Relaxed structures from a DFT study of the intrinsic stacking fault on (111) in a random diamond-cubic Si0.833Ge0.167 alloy

They can include metastable forms and reference structures, such as a clean host or a free molecule. Learned potentials proposed many of the starting structures, and made any amorphous part.

The alloy (Ge24Si120), relaxed in r2SCAN:
144
Lattice="11.6217 -6.7098 0 0 13.4196 0 0 -2.2366 19.0178" pbc="T T T"
Si 9.706 -5.574 0.398
Si 7.744 -2.257 0.403
Si 3.871 -2.246 0.371
Ge 11.617 -2.241 0.359
Si 1.935 1.113 0.389
Ge 5.814 1.08 0.415
Si 9.693 1.119 0.383
Si 3.855 4.496 0.397
Si 7.772 4.472 0.413
Si 1.938 7.84 0.38
Si 5.778 7.847 0.396
Si 0.006 11.196 0.377
Si 9.664 1.109 2.74
Si 11.617 4.515 2.736
Si 1.964 7.847 2.738
Si 9.675 -5.59 2.758
Ge 11.592 -2.255 2.795
Ge 3.877 -2.232 2.772
Si 7.737 -2.247 2.77
Si 1.938 1.122 2.755
Si 5.817 1.114 2.804
Si 3.91 4.456 2.754
Si 7.751 4.474 2.765
Si 5.808 7.825 2.755
Si 7.737 -4.483 3.545
Si 3.878 2.228 3.544
Si 7.752 2.239 3.527
Ge 11.619 2.253 3.543
Si 5.823 5.594 3.541
Si 9.679 5.598 3.517
Si 11.616 -4.519 3.564
Si 1.912 -1.097 3.557
Si 5.836 -1.111 3.582
Si 9.641 -1.104 3.561
Ge 1.975 5.605 3.568
Si 3.884 8.923 3.567
Si 7.708 -4.494 5.905
Si 1.942 -1.117 5.919
Si 5.816 -1.136 5.941
Si 9.677 -1.096 5.915
Si 0.007 2.203 5.913
Si 3.896 2.221 5.9
Ge 7.756 2.227 5.925
Si 5.795 5.601 5.907
Ge 9.689 5.599 5.92
Si 3.869 8.942 5.929
Si 0.011 8.958 5.943
Si 1.945 5.627 5.955
Si 5.801 -3.367 6.712
Ge 9.672 -3.369 6.701
Si 0.031 0.006 6.731
Si 3.879 -0.005 6.698
Si 7.745 -0.032 6.737
Si 11.617 0.014 6.685
Si 9.709 3.347 6.733
Ge 1.948 3.354 6.715
Si 5.792 3.376 6.676
Si 3.878 6.721 6.728
Si 7.714 6.714 6.721
Si 1.945 10.07 6.707
Si 5.813 -3.364 9.076
Si 9.656 -3.389 9.098
Si 0.001 0.006 9.087
Si 3.844 -0.021 9.059
Si 7.772 -0.028 9.092
Si 1.964 3.326 9.109
Ge 5.807 3.395 9.069
Si 9.684 3.371 9.083
Ge 0.003 6.742 9.08
Si 3.883 6.721 9.089
Si 7.744 6.72 9.086
Si 1.945 10.075 9.068
Si 3.878 -2.241 9.835
Si 0.006 11.187 9.84
Si 9.681 -5.607 9.881
Si 7.746 -2.257 9.886
Ge 11.617 -2.277 9.894
Si 1.938 1.102 9.891
Ge 5.801 1.09 9.88
Si 9.659 1.149 9.88
Si 3.847 4.501 9.901
Si 7.772 4.503 9.884
Si 5.814 7.828 9.885
Si 1.973 7.859 9.872
Si 9.668 1.15 12.246
Si 1.978 7.834 12.246
Si 9.685 -5.601 12.266
Si 7.76 -2.274 12.266
Ge 3.892 -2.231 12.253
Si 1.932 1.129 12.274
Si 5.777 1.143 12.288
Si 0.001 4.437 12.298
Si 3.862 4.487 12.277
Si 7.739 4.479 12.264
Ge 11.615 4.477 12.254
Si 5.82 7.814 12.266
Ge 0.003 6.717 13.033
Si 1.941 10.04 13.042
Si 5.843 -3.386 13.064
Si 9.691 -3.377 13.07
Si 0.002 0.028 13.078
Si 3.861 0.032 13.072
Ge 7.736 -0.004 13.072
Si 1.943 3.355 13.081
Si 5.799 3.376 13.053
Si 9.653 3.353 13.073
Si 3.886 6.713 13.073
Si 7.752 6.706 13.058
Si 5.825 -3.392 15.436
Si 9.714 -3.386 15.447
Si 3.877 0.038 15.44
Si 5.807 3.372 15.434
Si 7.746 6.707 15.437
Ge 1.905 10.05 15.445
Si 0 0.008 15.459
Si 7.745 0.027 15.481
Ge 11.611 -0.004 15.488
Si 1.948 3.349 15.464
Si 9.664 3.365 15.453
Si 3.881 6.702 15.458
Si 9.675 -5.607 16.24
Ge 3.9 -2.219 16.249
Si 1.942 1.117 16.249
Si 5.808 1.145 16.212
Si 3.877 4.471 16.248
Si 7.735 4.481 16.216
Si 11.582 4.492 16.25
Si 5.817 7.812 16.246
Ge 7.765 -2.247 16.256
Si 9.656 1.149 16.276
Si 0.007 4.436 16.255
Si 1.962 7.807 16.274
Si 9.657 -5.607 18.599
Si 3.851 -2.259 18.638
Si 7.78 -2.27 18.646
Si 1.964 1.101 18.608
Ge 5.812 1.144 18.606
Si 9.688 1.124 18.634
Si 0.006 4.498 18.609
Si 3.863 4.483 18.614
Ge 7.746 4.486 18.617
Si 11.619 4.482 18.612
Si 1.939 7.83 18.625
Si 5.806 7.832 18.612

The alloy (Ge24Si120), relaxed in r2SCAN:
144
Lattice="11.6217 -6.7098 0 0 13.4196 0 1.937 1.1183 19.0187" pbc="T T T"
Si 7.744 -2.258 0.4
Ge 11.618 -2.245 0.357
Si 1.935 1.113 0.392
Ge 5.814 1.079 0.416
Si 9.691 1.119 0.38
Si 3.853 4.494 0.398
Si 7.771 4.469 0.412
Si 11.627 4.483 0.377
Si 1.938 7.84 0.379
Si 5.777 7.844 0.396
Si 9.705 7.845 0.399
Si 3.87 11.174 0.372
Si 9.663 1.11 2.737
Si 11.617 4.513 2.737
Si 1.963 7.848 2.737
Ge 11.593 -2.257 2.792
Si 7.737 -2.248 2.767
Si 1.938 1.121 2.758
Si 5.817 1.114 2.805
Si 3.91 4.456 2.754
Si 7.751 4.473 2.765
Si 5.807 7.823 2.755
Si 9.675 7.828 2.759
Ge 3.876 11.188 2.773
Si 3.878 2.23 3.545
Si 7.753 2.24 3.527
Ge 11.618 2.253 3.544
Si 5.823 5.594 3.542
Si 9.678 5.596 3.52
Si 7.738 8.939 3.543
Si 11.616 -4.518 3.564
Si 5.837 -1.11 3.58
Si 9.642 -1.103 3.556
Ge 1.975 5.606 3.566
Si 3.884 8.924 3.566
Si 1.913 12.322 3.56
Si 11.629 -4.503 5.912
Si 5.818 -1.134 5.94
Si 9.678 -1.095 5.91
Si 3.895 2.224 5.901
Ge 7.757 2.229 5.924
Si 11.632 2.249 5.944
Si 5.795 5.602 5.909
Ge 9.688 5.597 5.925
Si 3.87 8.943 5.928
Si 7.71 8.928 5.901
Si 1.943 12.302 5.923
Si 1.946 5.629 5.954
Ge 9.673 -3.366 6.703
Si 3.882 -0.002 6.698
Si 7.747 -0.031 6.733
Si 11.616 0.013 6.68
Si 9.708 3.342 6.743
Ge 1.947 3.357 6.716
Si 5.792 3.375 6.677
Si 3.878 6.722 6.731
Si 7.714 6.717 6.72
Si 11.651 6.719 6.727
Si 1.945 10.067 6.71
Si 5.803 10.052 6.706
Si 9.655 -3.385 9.102
Si 3.847 -0.019 9.059
Si 7.776 -0.03 9.087
Ge 11.623 0.028 9.073
Si 1.961 3.329 9.11
Ge 5.807 3.392 9.069
Si 9.683 3.363 9.097
Si 3.88 6.72 9.092
Si 7.741 6.725 9.084
Si 11.62 6.721 9.08
Si 1.944 10.069 9.072
Si 5.814 10.055 9.068
Si 11.628 4.483 9.827
Si 3.882 11.176 9.821
Si 7.742 -2.255 9.884
Ge 11.616 -2.273 9.904
Si 1.937 1.103 9.885
Ge 5.809 1.086 9.885
Si 9.663 1.135 9.897
Si 3.848 4.499 9.901
Si 7.768 4.507 9.878
Si 1.965 7.849 9.878
Si 5.811 7.832 9.888
Si 9.679 7.816 9.88
Ge 11.613 4.512 12.231
Ge 3.925 11.2 12.232
Si 11.622 -2.251 12.313
Si 7.756 -2.247 12.265
Si 1.938 1.138 12.265
Si 5.817 1.127 12.3
Si 9.677 1.078 12.272
Si 3.864 4.478 12.278
Si 7.71 4.498 12.252
Si 1.943 7.78 12.252
Si 5.811 7.828 12.27
Si 9.68 7.836 12.265
Si 3.87 0.034 13.044
Si 5.8 3.368 13.05
Si 9.681 -3.356 13.066
Si 7.741 -0.022 13.065
Si 11.626 -0.017 13.063
Ge 9.644 3.342 13.073
Si 1.942 3.36 13.08
Si 3.882 6.704 13.073
Si 7.745 6.719 13.057
Si 11.624 6.757 13.074
Ge 1.948 10.035 13.053
Si 5.851 10.048 13.078
Si 9.679 -3.359 15.442
Ge 3.839 -0.009 15.449
Si 7.758 -0.038 15.438
Si 11.655 -0.024 15.442
Si 5.818 3.394 15.426
Si 7.745 6.724 15.437
Si 1.94 3.357 15.463
Si 9.677 3.384 15.48
Si 3.883 6.706 15.459
Si 11.607 6.728 15.454
Ge 1.927 10.054 15.499
Si 5.822 10.053 15.459
Si 11.613 -2.25 16.234
Si 3.883 4.473 16.242
Si 7.743 4.499 16.215
Si 5.814 7.823 16.248
Si 9.673 7.835 16.218
Si 7.753 -2.252 16.251
Si 1.899 1.139 16.265
Ge 5.835 1.14 16.251
Ge 9.701 1.109 16.252
Si 11.593 4.507 16.269
Si 1.946 7.789 16.263
Si 3.901 11.163 16.269
Si 11.594 -2.253 18.595
Si 7.742 -2.233 18.615
Si 1.934 1.127 18.622
Si 5.787 1.097 18.64
Si 9.716 1.085 18.643
Si 3.903 4.455 18.604
Ge 7.747 4.497 18.608
Si 11.624 4.48 18.63
Si 5.799 7.836 18.614
Ge 9.683 7.839 18.619
Si 1.944 7.85 18.614
Si 3.877 11.187 18.621

The alloy (Ge24Si120), relaxed in r2SCAN:
144
Lattice="11.6217 -6.7098 0 0 13.4196 0 -1.937 1.1183 19.0181" pbc="T T T"
Si 9.707 -5.576 0.402
Si 7.746 -2.257 0.398
Si 1.935 1.114 0.393
Ge 5.816 1.079 0.417
Si 9.693 1.119 0.381
Ge -0.002 4.466 0.358
Si 3.855 4.492 0.398
Si 7.772 4.47 0.417
Si 1.939 7.841 0.377
Si 5.78 7.844 0.393
Si 0.007 11.193 0.378
Si 3.871 11.171 0.369
Si 9.663 1.11 2.738
Si 1.964 7.848 2.735
Si -0.004 11.224 2.737
Ge 3.877 -2.233 2.77
Si 7.737 -2.246 2.765
Si 1.937 1.122 2.759
Si 5.818 1.114 2.806
Ge -0.028 4.453 2.793
Si 3.91 4.454 2.754
Si 7.751 4.473 2.769
Si 5.809 7.823 2.753
Si 9.675 7.827 2.762
Si 3.877 2.229 3.547
Si 7.752 2.24 3.53
Si 5.82 5.594 3.544
Si 9.679 5.596 3.522
Si 7.736 8.94 3.542
Ge -0.004 8.963 3.542
Si 1.912 -1.097 3.558
Si 5.835 -1.111 3.579
Si 9.642 -1.103 3.555
Si -0.007 2.192 3.567
Ge 1.975 5.606 3.566
Si 3.885 8.924 3.563
Si 1.941 -1.116 5.921
Si 5.816 -1.135 5.939
Si 9.678 -1.094 5.909
Si 0.005 2.205 5.915
Si 3.893 2.222 5.904
Ge 7.756 2.23 5.927
Si 5.791 5.602 5.912
Ge 9.688 5.597 5.926
Si 3.87 8.943 5.924
Si 7.707 8.93 5.901
Si 0.01 8.958 5.941
Si 1.945 5.629 5.953
Ge 9.672 -3.365 6.701
Si 0.031 0.008 6.733
Si 3.881 -0.005 6.699
Si 7.746 -0.032 6.731
Si 9.71 3.343 6.743
Ge 1.944 3.356 6.717
Si 5.791 3.374 6.681
Si -0.004 6.724 6.679
Si 3.875 6.726 6.733
Si 7.713 6.719 6.715
Si 1.947 10.066 6.701
Si 5.8 10.054 6.711
Si 9.655 -3.383 9.099
Si 0.002 0.009 9.089
Si 3.848 -0.024 9.061
Si 7.775 -0.033 9.084
Si 1.96 3.33 9.111
Ge 5.807 3.391 9.075
Si 9.688 3.363 9.096
Ge 0.003 6.74 9.072
Si 3.877 6.727 9.095
Si 7.742 6.728 9.075
Si 1.946 10.069 9.061
Si 5.811 10.057 9.076
Si 0.016 11.185 9.832
Si 3.873 11.174 9.834
Si 7.743 -2.256 9.886
Si 1.944 1.104 9.889
Ge 5.809 1.08 9.887
Si 9.661 1.132 9.888
Ge -0.008 4.441 9.904
Si 3.845 4.504 9.894
Si 7.772 4.511 9.867
Si 5.813 7.831 9.887
Si 9.677 7.818 9.875
Si 1.961 7.859 9.886
Si 7.74 4.515 12.236
Ge 0.035 11.197 12.239
Si 9.681 -5.581 12.258
Si 7.757 -2.253 12.269
Ge 3.886 -2.245 12.251
Si 1.947 1.136 12.271
Si 5.815 1.088 12.3
Si 9.674 1.075 12.26
Si -0.008 4.47 12.314
Si 3.838 4.502 12.264
Si 1.932 7.826 12.268
Si 5.816 7.825 12.269
Si 0.002 0.037 13.033
Ge 9.657 3.341 13.042
Si 5.842 -3.373 13.066
Si 9.684 -3.359 13.077
Si 3.869 0.014 13.075
Si 7.751 -0.029 13.071
Si 1.932 3.367 13.064
Ge 5.803 3.369 13.06
Si -0.001 6.707 13.07
Si 3.87 6.724 13.06
Si 7.755 6.721 13.065
Si 1.948 10.036 13.087
Si 3.88 -0.032 15.443
Si 7.781 -0.033 15.448
Si 1.946 3.39 15.436
Si 3.87 6.726 15.439
Si 5.813 10.06 15.441
Ge -0.033 13.414 15.441
Si 9.682 -3.355 15.46
Ge 9.669 3.346 15.492
Si 5.809 3.389 15.473
Si 0.008 6.708 15.457
Si 7.734 6.722 15.45
Si 1.944 10.051 15.464
Si 7.74 -2.253 16.243
Ge 5.828 1.112 16.248
Si 0.006 4.472 16.238
Si 3.873 4.5 16.214
Si 5.802 7.834 16.216
Si 3.88 11.167 16.243
Ge 1.96 1.14 16.26
Si 9.692 1.079 16.26
Si 7.719 4.507 16.277
Si 1.938 7.822 16.251
Si 9.646 7.846 16.26
Si 0.022 11.165 16.263
Si 9.682 -5.584 18.62
Si 7.722 -2.254 18.601
Si 3.87 -2.234 18.609
Si 1.913 1.097 18.646
Si 5.843 1.087 18.641
Si 9.692 1.142 18.612
Si 0.028 4.455 18.601
Ge 3.876 4.497 18.608
Si 7.75 4.48 18.635
Si 1.926 7.835 18.615
Ge 5.811 7.838 18.617
Si 0.001 11.187 18.617

The alloy (Ge24Si120), relaxed in r2SCAN:
144
Lattice="11.6217 -6.7098 0 0 13.4196 0 1.937 1.1183 19.0184" pbc="T T T"
Si 7.743 -2.261 0.409
Ge 11.619 -2.238 0.363
Si 1.936 1.117 0.406
Ge 5.806 1.076 0.422
Si 9.692 1.119 0.385
Si 3.856 4.494 0.402
Si 7.775 4.469 0.417
Si 11.629 4.485 0.377
Si 1.943 7.843 0.39
Si 5.779 7.843 0.402
Si 9.709 7.848 0.404
Si 3.865 11.169 0.375
Si 9.663 1.109 2.742
Si 11.617 4.513 2.737
Si 1.966 7.85 2.745
Ge 11.593 -2.253 2.798
Si 7.737 -2.249 2.774
Si 1.938 1.124 2.769
Si 5.813 1.113 2.811
Si 3.911 4.455 2.758
Si 7.752 4.472 2.768
Si 5.809 7.822 2.761
Si 9.675 7.829 2.764
Ge 3.873 11.185 2.775
Si 7.75 2.239 3.53
Ge 11.617 2.253 3.547
Si 5.823 5.592 3.547
Si 9.679 5.596 3.523
Si 11.614 -4.516 3.57
Si 5.833 -1.113 3.582
Si 9.64 -1.104 3.563
Si 3.877 2.23 3.556
Ge 1.976 5.606 3.571
Si 3.885 8.923 3.574
Si 7.737 8.937 3.551
Si 1.91 12.321 3.563
Si 11.627 -4.501 5.918
Si 5.814 -1.136 5.942
Si 9.678 -1.094 5.918
Si 3.895 2.223 5.912
Ge 7.754 2.228 5.929
Si 11.631 2.248 5.947
Si 5.796 5.599 5.914
Ge 9.688 5.596 5.927
Si 3.87 8.942 5.934
Si 7.709 8.928 5.909
Si 1.94 12.3 5.925
Si 1.947 5.628 5.958
Ge 9.672 -3.364 6.711
Si 3.879 -0.006 6.701
Si 7.743 -0.032 6.735
Si 11.619 0.015 6.688
Si 9.708 3.343 6.746
Ge 1.947 3.357 6.723
Si 5.793 3.374 6.69
Si 3.881 6.721 6.733
Si 7.715 6.717 6.723
Si 11.651 6.72 6.73
Si 1.945 10.066 6.714
Si 5.801 10.053 6.715
Si 9.657 -3.382 9.11
Si 3.844 -0.024 9.061
Si 7.769 -0.03 9.089
Ge 11.628 0.03 9.082
Si 1.963 3.331 9.117
Ge 5.809 3.39 9.085
Si 9.684 3.365 9.1
Si 3.886 6.72 9.094
Si 7.745 6.726 9.087
Si 11.621 6.722 9.084
Si 1.945 10.069 9.076
Si 5.812 10.056 9.079
Si 11.629 4.484 9.829
Si 3.876 11.175 9.836
Si 7.741 -2.253 9.885
Ge 11.618 -2.269 9.906
Si 1.938 1.103 9.883
Ge 5.8 1.08 9.887
Si 9.659 1.132 9.885
Si 3.85 4.499 9.903
Si 7.773 4.51 9.882
Si 1.975 7.849 9.88
Si 5.815 7.832 9.887
Si 9.679 7.818 9.883
Si 7.747 -2.245 12.248
Si 1.935 1.135 12.245
Si 9.675 1.076 12.234
Si 7.743 4.514 12.238
Ge 11.614 4.516 12.217
Si 1.983 7.796 12.237
Si 9.678 7.845 12.25
Ge 3.88 11.178 12.236
Si 11.627 -2.243 12.298
Si 5.779 1.101 12.282
Si 3.873 4.475 12.261
Si 5.818 7.829 12.25
Si 11.62 -4.478 13.048
Si 9.678 -1.141 13.042
Si 3.86 2.243 13.043
Ge 7.743 2.247 13.041
Ge 11.636 2.208 13.006
Si 5.804 5.601 13.037
Si 9.657 5.625 13.048
Si 7.742 8.949 13.043
Si 1.943 12.341 13.032
Si 5.836 -1.121 13.061
Si 1.944 5.582 13.064
Si 3.886 8.917 13.056
Si 11.614 -4.473 15.428
Si 5.824 -1.155 15.433
Si 9.672 -1.158 15.418
Si 3.839 2.264 15.42
Si 7.738 2.266 15.449
Si 5.808 5.597 15.419
Si 9.678 5.604 15.424
Si 3.896 8.931 15.435
Si 7.746 8.936 15.427
Ge 1.947 12.321 15.441
Ge 11.653 2.248 15.454
Si 1.939 5.592 15.45
Si 7.752 -2.261 16.233
Si 11.613 -2.243 16.218
Ge 5.787 1.116 16.234
Si 1.929 1.165 16.246
Si 3.882 4.48 16.224
Si 7.745 4.493 16.199
Si 1.981 7.819 16.247
Si 5.823 7.819 16.23
Si 9.682 7.832 16.202
Si 3.9 11.158 16.234
Ge 9.661 1.089 16.253
Si 11.599 4.504 16.252
Si 7.741 -2.236 18.616
Si 11.595 -2.25 18.597
Si 1.94 1.134 18.622
Si 5.777 1.092 18.643
Si 3.903 4.456 18.605
Ge 7.751 4.496 18.609
Si 11.626 4.479 18.629
Si 5.801 7.836 18.615
Ge 9.687 7.84 18.62
Si 1.952 7.86 18.617
Si 3.873 11.183 18.611
Si 9.71 1.082 18.656

The alloy (Ge24Si120), relaxed in r2SCAN:
144
Lattice="11.6217 -6.7098 0 0 13.4196 0 -1.937 1.1183 19.0178" pbc="T T T"
Si 9.711 -5.576 0.404
Si 7.744 -2.256 0.405
Si 1.933 1.117 0.402
Ge 5.811 1.078 0.425
Si 9.687 1.12 0.392
Ge -0.004 4.469 0.368
Si 3.858 4.487 0.401
Si 7.778 4.466 0.412
Si 1.937 7.844 0.381
Si 5.783 7.842 0.406
Si 0.001 11.197 0.388
Si 3.865 11.172 0.368
Si 9.661 1.11 2.747
Si 1.964 7.849 2.739
Si -0.007 11.224 2.745
Ge 3.874 -2.234 2.771
Si 7.738 -2.247 2.772
Si 1.937 1.124 2.767
Si 5.817 1.114 2.813
Ge -0.028 4.455 2.802
Si 3.913 4.451 2.757
Si 7.754 4.471 2.766
Si 5.812 7.822 2.763
Si 9.677 7.827 2.765
Si 7.752 2.24 3.535
Si 5.825 5.59 3.545
Si 9.678 5.596 3.527
Si 7.741 8.939 3.549
Ge -0.003 8.962 3.547
Si 1.912 -1.098 3.562
Si 5.834 -1.113 3.582
Si 9.642 -1.103 3.564
Si -0.006 2.192 3.572
Si 3.878 2.228 3.556
Ge 1.979 5.606 3.569
Si 3.886 8.923 3.569
Si 1.941 -1.118 5.925
Si 5.815 -1.136 5.942
Si 9.678 -1.095 5.918
Si 0.006 2.208 5.92
Si 3.895 2.223 5.912
Ge 7.755 2.229 5.931
Si 5.796 5.599 5.912
Ge 9.687 5.597 5.93
Si 3.87 8.943 5.932
Si 7.71 8.929 5.908
Si 0.01 8.957 5.946
Si 1.948 5.628 5.957
Ge 9.672 -3.365 6.712
Si 0.029 0.009 6.732
Si 3.878 -0.005 6.703
Si 7.743 -0.032 6.735
Si 9.708 3.342 6.745
Ge 1.946 3.357 6.725
Si 5.793 3.375 6.69
Si -0.003 6.724 6.686
Si 3.88 6.721 6.732
Si 7.713 6.718 6.723
Si 1.944 10.067 6.711
Si 5.802 10.053 6.714
Si 9.655 -3.382 9.11
Si -0.002 0.011 9.087
Si 3.843 -0.022 9.064
Si 7.769 -0.031 9.088
Si 1.961 3.331 9.12
Ge 5.809 3.391 9.085
Si 9.683 3.363 9.098
Ge 0.004 6.74 9.08
Si 3.884 6.721 9.093
Si 7.742 6.726 9.086
Si 1.942 10.071 9.074
Si 5.813 10.057 9.08
Si 0.004 11.192 9.832
Si 3.876 11.174 9.831
Si 7.743 -2.252 9.889
Si 1.937 1.104 9.89
Ge 5.803 1.081 9.887
Si 9.659 1.131 9.884
Ge -0.007 4.442 9.906
Si 3.85 4.501 9.902
Si 7.774 4.51 9.879
Si 5.813 7.832 9.889
Si 9.678 7.816 9.88
Si 1.973 7.852 9.875
Si 9.677 -5.576 12.246
Si 9.674 1.076 12.233
Si 7.747 4.514 12.236
Si 1.98 7.798 12.231
Ge -0.013 11.224 12.222
Ge 3.881 11.175 12.229
Si 7.751 -2.241 12.255
Si 1.935 1.135 12.254
Si 5.785 1.103 12.281
Si 0 4.471 12.297
Si 3.878 4.476 12.259
Si 5.818 7.83 12.253
Si 7.747 -4.469 13.041
Si 1.942 -1.086 13.026
Si -0.009 2.236 13.046
Si 3.867 2.243 13.041
Ge 7.749 2.25 13.046
Si 1.944 5.583 13.049
Si 5.812 5.599 13.036
Ge 0.011 8.914 13.012
Si 5.834 -1.12 13.057
Si 9.679 -1.134 13.062
Si 9.653 5.628 13.059
Si 3.882 8.916 13.054
Si 5.82 -1.156 15.427
Si 9.671 -1.119 15.449
Si -0.04 2.258 15.421
Si 3.876 2.273 15.415
Si 1.939 5.593 15.427
Si 5.822 5.594 15.417
Si 9.671 5.608 15.439
Si 3.884 8.925 15.433
Si 7.746 8.942 15.422
Ge 1.944 12.277 15.427
Si 7.773 2.259 15.458
Ge 0.003 8.933 15.464
Si 9.673 -5.581 16.232
Si 7.745 -2.256 16.226
Ge 5.814 1.112 16.233
Ge 1.925 1.161 16.244
Si -0.001 4.482 16.22
Si 3.884 4.492 16.189
Si 7.748 4.486 16.24
Si 5.821 7.821 16.198
Si 3.905 11.147 16.237
Si -0.033 11.198 16.245
Si 9.662 1.105 16.25
Si 1.97 7.807 16.251
Si 9.687 -5.582 18.614
Si 7.722 -2.254 18.602
Si 1.908 1.1 18.647
Si 5.837 1.087 18.643
Si 9.685 1.147 18.619
Si 0.025 4.457 18.601
Ge 3.881 4.493 18.601
Si 7.756 4.475 18.624
Si 1.93 7.833 18.627
Ge 5.816 7.836 18.617
Si -0.011 11.192 18.617
Si 3.87 11.182 18.617

The alloy (Ge24Si120), relaxed in r2SCAN:
144
Lattice="11.6217 -6.7098 0 0 13.4196 0 0 -2.2366 19.0183" pbc="T T T"
Si 9.706 -5.571 0.409
Si 3.869 -2.251 0.379
Si 7.743 -2.256 0.404
Ge 11.616 -2.231 0.362
Si 1.935 1.116 0.395
Ge 5.811 1.073 0.421
Si 9.692 1.115 0.395
Si 3.857 4.496 0.404
Si 7.773 4.465 0.413
Si 1.939 7.842 0.387
Si 5.778 7.845 0.402
Si 0.005 11.191 0.379
Si 9.663 1.107 2.749
Si 11.616 4.513 2.738
Si 1.964 7.849 2.744
Si 9.675 -5.589 2.767
Ge 3.875 -2.235 2.778
Si 7.736 -2.246 2.772
Ge 11.592 -2.249 2.797
Si 1.939 1.123 2.762
Si 5.816 1.112 2.81
Si 3.913 4.457 2.759
Si 7.752 4.472 2.766
Si 5.808 7.824 2.761
Si 7.751 2.24 3.531
Ge 11.618 2.254 3.55
Si 5.825 5.594 3.547
Si 9.678 5.597 3.522
Si 7.737 -4.479 3.551
Si 11.616 -4.513 3.566
Si 1.911 -1.097 3.561
Si 5.834 -1.111 3.585
Si 9.639 -1.103 3.567
Si 3.878 2.231 3.551
Ge 1.977 5.607 3.571
Si 3.884 8.923 3.574
Si 7.709 -4.49 5.91
Si 1.94 -1.118 5.924
Si 5.814 -1.136 5.944
Si 9.677 -1.095 5.921
Si 0.006 2.209 5.915
Si 3.896 2.223 5.908
Ge 7.755 2.228 5.928
Si 5.797 5.601 5.913
Ge 9.688 5.597 5.926
Si 3.87 8.942 5.936
Si 0.01 8.958 5.949
Si 1.947 5.629 5.957
Si 5.801 -3.367 6.718
Ge 9.673 -3.366 6.712
Si 0.03 0.01 6.729
Si 3.878 -0.006 6.702
Si 7.743 -0.033 6.736
Si 11.619 0.013 6.688
Si 9.707 3.343 6.743
Ge 1.947 3.356 6.721
Si 5.793 3.375 6.686
Si 3.88 6.719 6.733
Si 7.716 6.717 6.724
Si 1.945 10.067 6.715
Si 5.812 -3.364 9.084
Si 9.656 -3.384 9.112
Si -0.001 0.011 9.084
Si 3.842 -0.025 9.064
Si 7.769 -0.032 9.089
Si 1.962 3.33 9.115
Ge 5.809 3.39 9.079
Si 9.682 3.364 9.096
Ge 0.005 6.736 9.081
Si 3.884 6.718 9.094
Si 7.746 6.724 9.088
Si 1.944 10.068 9.077
Si 3.876 -2.246 9.84
Si 0.005 11.192 9.828
Si 9.682 -5.603 9.884
Si 7.743 -2.253 9.892
Ge 11.618 -2.272 9.908
Si 1.937 1.106 9.885
Ge 5.801 1.083 9.881
Si 9.659 1.133 9.879
Si 3.851 4.498 9.901
Si 7.772 4.508 9.882
Si 1.972 7.849 9.878
Si 5.814 7.829 9.886
Ge 3.88 -2.242 12.241
Si 1.933 1.14 12.248
Si 9.677 1.079 12.226
Si 7.743 4.512 12.24
Ge 11.609 4.514 12.217
Si 1.98 7.796 12.235
Si 5.818 7.824 12.248
Si 9.681 -5.576 12.251
Si 7.752 -2.241 12.258
Si 5.782 1.106 12.273
Si 0.006 4.466 12.3
Si 3.877 4.473 12.258
Si 7.743 -4.474 13.037
Si 1.936 -1.078 13.022
Si 9.687 -1.13 13.047
Si 3.864 2.243 13.044
Ge 7.749 2.244 13.042
Si 5.805 5.597 13.041
Ge 0.011 8.915 13.015
Si 11.618 -4.476 13.063
Si 5.836 -1.112 13.055
Si 1.948 5.58 13.055
Si 9.654 5.625 13.052
Si 3.886 8.911 13.051
Si 7.746 -4.508 15.414
Si 11.613 -4.464 15.45
Ge 1.904 -1.087 15.422
Si 5.823 -1.094 15.423
Si 9.71 -1.102 15.425
Si 3.87 2.252 15.425
Si 1.951 5.586 15.436
Si 5.809 5.581 15.426
Si 9.664 5.596 15.429
Si 3.89 8.9 15.426
Si 7.748 2.24 15.456
Ge 0 8.941 15.468
Si 9.676 -5.598 16.224
Ge 3.891 -2.257 16.236
Ge 7.764 -2.249 16.233
Si 5.804 1.133 16.196
Si 1.941 1.164 16.242
Si 0.008 4.489 16.221
Si 3.881 4.474 16.23
Si 7.741 4.474 16.208
Si 11.581 4.498 16.25
Si 1.967 7.804 16.247
Si 5.823 7.804 16.227
Si 9.657 1.103 16.257
Si 9.657 -5.605 18.601
Si 3.847 -2.266 18.643
Si 7.78 -2.269 18.642
Si 1.963 1.109 18.614
Ge 5.81 1.136 18.607
Si 9.688 1.112 18.634
Si 0.007 4.511 18.601
Si 3.863 4.483 18.615
Ge 7.748 4.485 18.624
Si 11.618 4.485 18.624
Si 1.94 7.829 18.621
Si 5.806 7.83 18.612
